Relaxed structures: BiI3 on MoS2

In the stack, the two sheets are strained by up to about 3% to share a cell.

The stack (Bi6I18Mo16S32), relaxed in r2SCAN+rVV10:
72
Lattice="12.905 0 0 -6.4525 11.1761 0 0 0 24.2898" pbc="T T F"
S -0.002 1.861 7.019
S 3.222 1.86 7.012
S 6.454 1.859 7.004
S 9.682 1.861 7.019
S -1.613 4.658 7.02
S 1.611 4.658 7.015
S 4.838 4.66 7.004
S 8.07 4.659 7.01
S -3.226 7.45 7.02
S 0 7.451 7.026
S 3.225 7.452 7.017
S 6.453 7.454 7.019
S -4.842 10.244 7.019
S -1.613 10.242 7.015
S 1.614 10.243 7.017
S 4.841 10.246 7.02
Mo 4.84 2.794 8.538
Mo 8.065 2.794 8.546
Mo 6.452 5.587 8.546
Mo 0 0 8.561
Mo 3.227 0 8.554
Mo 6.453 0.001 8.55
Mo 9.678 0 8.56
Mo -1.614 2.794 8.561
Mo 1.613 2.795 8.554
Mo -3.227 5.588 8.558
Mo 0.001 5.587 8.563
Mo 3.227 5.588 8.55
Mo -4.84 8.382 8.561
Mo -1.613 8.383 8.564
Mo 1.613 8.382 8.563
Mo 4.839 8.382 8.56
S 0.003 1.862 10.101
S 3.234 1.867 10.083
S 6.448 1.869 10.078
S 9.671 1.866 10.096
S -1.617 4.656 10.103
S 1.623 4.656 10.095
S 4.842 4.65 10.078
S 8.059 4.653 10.087
S -3.229 7.448 10.103
S 3.229 7.444 10.098
S 6.451 7.442 10.095
S 0.001 7.451 10.109
S -4.838 10.247 10.101
S 4.841 10.245 10.103
S -1.61 10.253 10.095
S 1.608 10.25 10.099
I 11.059 1.416 13.643
I 0.304 5.125 13.64
I 8.932 5.148 13.642
I -1.855 8.864 13.64
I 2.474 8.87 13.637
I 6.764 8.856 13.643
I 2.463 1.413 13.656
I 6.767 1.391 13.65
I 4.596 5.151 13.651
Bi 4.611 0.167 15.485
Bi 8.915 0.169 15.483
Bi -1.84 3.897 15.481
Bi 2.457 3.896 15.485
Bi -3.99 7.621 15.481
Bi 4.612 7.623 15.483
I 4.599 2.646 17.316
I 8.925 2.646 17.317
I 0.311 2.668 17.318
I -1.853 6.372 17.318
I 2.472 6.372 17.317
I 6.762 6.393 17.317
I -3.979 10.098 17.319
I 0.309 10.118 17.317
I 4.601 10.098 17.319
